Relaxed structures: Cmcm SnSe(010) on I4/mmm Ca4As2O(001)

5 cells of SnSe(010) on 4 of Ca4As2O(001), with [201] along [010]; the film is strained by −4.2% and −4.8% in the plane and +2.7% along its normal. The learned potential PET-MAD placed the film on the substrate, for up to three pairs of terminations. DFT then relaxed up to 6 Å on each side of the interface, with the rest of the substrate held and the rest of the film rigid, and the same atoms of each slab alone.

The interface (24 As, 48 Ca, 12 O, 40 Se and 40 Sn atoms), relaxed in r2SCAN+rVV10:
164
Lattice="9.0607 0 0 0 9.0607 0 0 0 57.6" pbc="T T F"
Ca 0.002 0.004 6.546
Ca 4.532 0.004 6.546
Ca 0.002 4.535 6.546
Ca 4.532 4.535 6.546
As 2.263 2.263 6.952
As 6.793 2.263 6.952
As 2.263 6.793 6.952
As 6.793 6.793 6.952
O -0.001 4.529 9.017
O 4.53 4.529 9.017
O -0.001 9.06 9.017
O 4.53 9.06 9.017
Ca 2.263 0 9.064
Ca 6.793 0 9.064
Ca 4.527 2.265 9.067
Ca 9.058 2.265 9.067
Ca 2.263 4.531 9.064
Ca 6.793 4.531 9.064
Ca 4.527 6.795 9.067
Ca 9.058 6.795 9.067
As 2.265 2.265 11.165
As 6.795 2.265 11.165
As 2.265 6.795 11.165
As 6.795 6.795 11.165
Ca 0 0 11.694
Ca 4.53 0 11.694
Ca 0 4.53 11.694
Ca 4.53 4.53 11.694
Ca 2.265 2.265 14.109
Ca 6.795 2.265 14.109
Ca 2.265 6.795 14.109
Ca 6.795 6.795 14.109
As 0 0 14.639
As 4.53 0 14.639
As 0 4.53 14.639
As 4.53 4.53 14.639
Ca 2.265 0 16.741
Ca 6.795 0 16.741
Ca 0 2.265 16.741
O 2.265 2.265 16.741
Ca 4.53 2.265 16.741
O 6.795 2.265 16.741
Ca 2.265 4.53 16.741
Ca 6.795 4.53 16.741
Ca 0 6.795 16.741
O 2.265 6.795 16.741
Ca 4.53 6.795 16.741
O 6.795 6.795 16.741
As 0 0 18.844
As 4.53 0 18.844
As 0 4.53 18.844
As 4.53 4.53 18.844
Ca 2.265 2.265 19.373
Ca 6.795 2.265 19.373
Ca 2.265 6.795 19.373
Ca 6.795 6.795 19.373
Ca 0 0 21.788
Ca 4.53 0 21.788
Ca 0 4.53 21.788
Ca 4.53 4.53 21.788
As 2.265 2.265 22.318
As 6.795 2.265 22.318
As 2.265 6.795 22.318
As 6.795 6.795 22.318
Ca 2.244 0.014 24.435
Ca 6.79 0.014 24.398
O 9.042 0.008 24.405
Ca 0.003 2.276 24.386
Ca 4.524 2.258 24.417
O 0.012 4.542 24.42
Ca 2.277 4.509 24.428
O 4.545 4.524 24.429
Ca 6.809 4.514 24.425
Ca 4.523 6.778 24.421
Ca 0.011 6.805 24.465
O 4.524 9.042 24.457
As 2.261 2.26 26.504
As 6.785 2.264 26.463
As 2.284 6.778 26.507
As 6.809 6.776 26.573
Ca 4.484 9.013 26.971
Ca 8.911 0.233 27.069
Ca 4.622 4.42 27.059
Ca 0.094 4.471 27.052
Sn 1.701 7.851 29.186
Sn 6.876 6.501 29.477
Sn 8.695 2.642 29.75
Sn 5.159 1.141 29.79
Sn 3.075 4.364 29.824
Se 0.523 5.523 29.873
Se 4.196 7.268 29.913
Se 7.756 0.074 29.951
Se 6.028 3.755 29.968
Se 2.313 1.797 30.273
Se 1.434 8.153 32.375
Se 5.108 1.002 32.47
Se 8.671 2.805 32.453
Se 3.212 4.604 32.491
Se 6.889 6.454 32.611
Sn 5.976 3.795 32.839
Sn 4.11 7.356 32.776
Sn 7.831 0.045 32.864
Sn 2.308 1.83 32.965
Sn 0.465 5.62 32.957
Sn 3.247 0.054 35.704
Sn 6.872 1.866 35.704
Sn 1.435 3.678 35.704
Sn 5.059 5.49 35.704
Sn 8.684 7.302 35.704
Se 0.537 0.97 36.114
Se 4.161 2.782 36.114
Se 7.785 4.594 36.114
Se 2.349 6.406 36.114
Se 5.973 8.218 36.114
Se 3.257 0.063 38.469
Se 6.881 1.875 38.469
Se 1.444 3.687 38.469
Se 5.069 5.499 38.469
Se 8.693 7.311 38.469
Sn 0.539 0.953 38.879
Sn 4.163 2.765 38.879
Sn 7.788 4.577 38.879
Sn 2.351 6.389 38.879
Sn 5.976 8.201 38.879
Sn 5.059 0.96 41.73
Sn 8.684 2.772 41.73
Sn 3.247 4.584 41.73
Sn 6.872 6.396 41.73
Sn 1.435 8.208 41.73
Se 7.785 0.064 42.14
Se 2.349 1.876 42.14
Se 5.973 3.688 42.14
Se 0.537 5.5 42.14
Se 4.161 7.312 42.14
Se 5.069 0.969 44.495
Se 8.693 2.781 44.495
Se 3.257 4.593 44.495
Se 6.881 6.405 44.495
Se 1.444 8.217 44.495
Sn 7.788 0.047 44.905
Sn 2.351 1.859 44.905
Sn 5.976 3.671 44.905
Sn 0.539 5.483 44.905
Sn 4.163 7.295 44.905
Sn 3.21 0.047 47.77
Sn 6.834 1.859 47.77
Sn 1.398 3.671 47.77
Sn 5.022 5.483 47.77
Sn 8.646 7.296 47.77
Se 0.519 0.975 48.224
Se 4.144 2.787 48.224
Se 7.768 4.599 48.224
Se 2.332 6.411 48.224
Se 5.956 8.223 48.224
Se 3.247 0.07 50.513
Se 6.871 1.882 50.513
Se 1.435 3.694 50.513
Se 5.059 5.506 50.513
Se 8.684 7.318 50.513
Sn 0.525 0.963 50.972
Sn 4.149 2.775 50.972
Sn 7.774 4.587 50.972
Sn 2.337 6.399 50.972
Sn 5.961 8.211 50.972

The strained slab of Cmcm SnSe(010) alone (40 Se and 40 Sn atoms), relaxed in r2SCAN+rVV10:
80
Lattice="9.0607 0 0 0 9.0607 0 0 0 34.56" pbc="T T F"
Sn 5.175 0.724 6.597
Sn 8.799 2.537 6.597
Sn 3.363 4.349 6.597
Sn 6.987 6.161 6.598
Sn 1.551 7.973 6.598
Se 0.647 5.25 7.15
Se 2.459 1.626 7.15
Se 6.083 3.438 7.15
Se 4.271 7.062 7.15
Se 7.896 8.874 7.15
Se 5.182 0.719 9.33
Se 8.806 2.531 9.33
Se 3.37 4.343 9.33
Se 6.994 6.155 9.331
Se 1.557 7.968 9.33
Sn 2.46 1.664 9.889
Sn 6.084 3.476 9.889
Sn 0.647 5.288 9.889
Sn 4.271 7.1 9.889
Sn 7.896 8.913 9.889
Sn 7.007 1.58 12.685
Sn 1.571 3.392 12.685
Sn 5.195 5.204 12.685
Sn 8.82 7.016 12.685
Sn 3.383 8.828 12.685
Se 0.673 0.684 13.094
Se 4.297 2.496 13.094
Se 7.921 4.308 13.094
Se 2.485 6.12 13.094
Se 6.109 7.932 13.094
Se 7.017 1.589 15.449
Se 1.58 3.401 15.449
Se 5.205 5.213 15.449
Se 8.829 7.025 15.449
Se 3.393 8.837 15.449
Sn 0.675 0.667 15.86
Sn 4.299 2.479 15.86
Sn 7.924 4.291 15.86
Sn 2.487 6.103 15.86
Sn 6.111 7.915 15.86
Sn 5.195 0.674 18.711
Sn 8.82 2.486 18.711
Sn 3.383 4.298 18.711
Sn 7.007 6.11 18.711
Sn 1.571 7.922 18.711
Se 2.485 1.59 19.12
Se 6.109 3.402 19.12
Se 0.673 5.214 19.12
Se 4.297 7.026 19.12
Se 7.921 8.838 19.12
Se 5.205 0.683 21.475
Se 8.829 2.495 21.475
Se 3.393 4.307 21.475
Se 7.017 6.119 21.475
Se 1.58 7.931 21.475
Sn 2.487 1.573 21.886
Sn 6.111 3.385 21.886
Sn 0.675 5.197 21.886
Sn 4.299 7.009 21.886
Sn 7.924 8.821 21.886
Sn 6.97 1.573 24.751
Sn 1.534 3.385 24.751
Sn 5.158 5.197 24.751
Sn 8.782 7.009 24.751
Sn 3.346 8.822 24.751
Se 0.655 0.689 25.204
Se 4.28 2.501 25.204
Se 7.904 4.313 25.204
Se 2.467 6.125 25.204
Se 6.092 7.937 25.204
Se 7.007 1.596 27.494
Se 1.571 3.408 27.494
Se 5.195 5.22 27.494
Se 8.819 7.032 27.494
Se 3.383 8.844 27.494
Sn 0.661 0.677 27.953
Sn 4.285 2.489 27.953
Sn 7.909 4.301 27.953
Sn 2.473 6.113 27.953
Sn 6.097 7.925 27.953
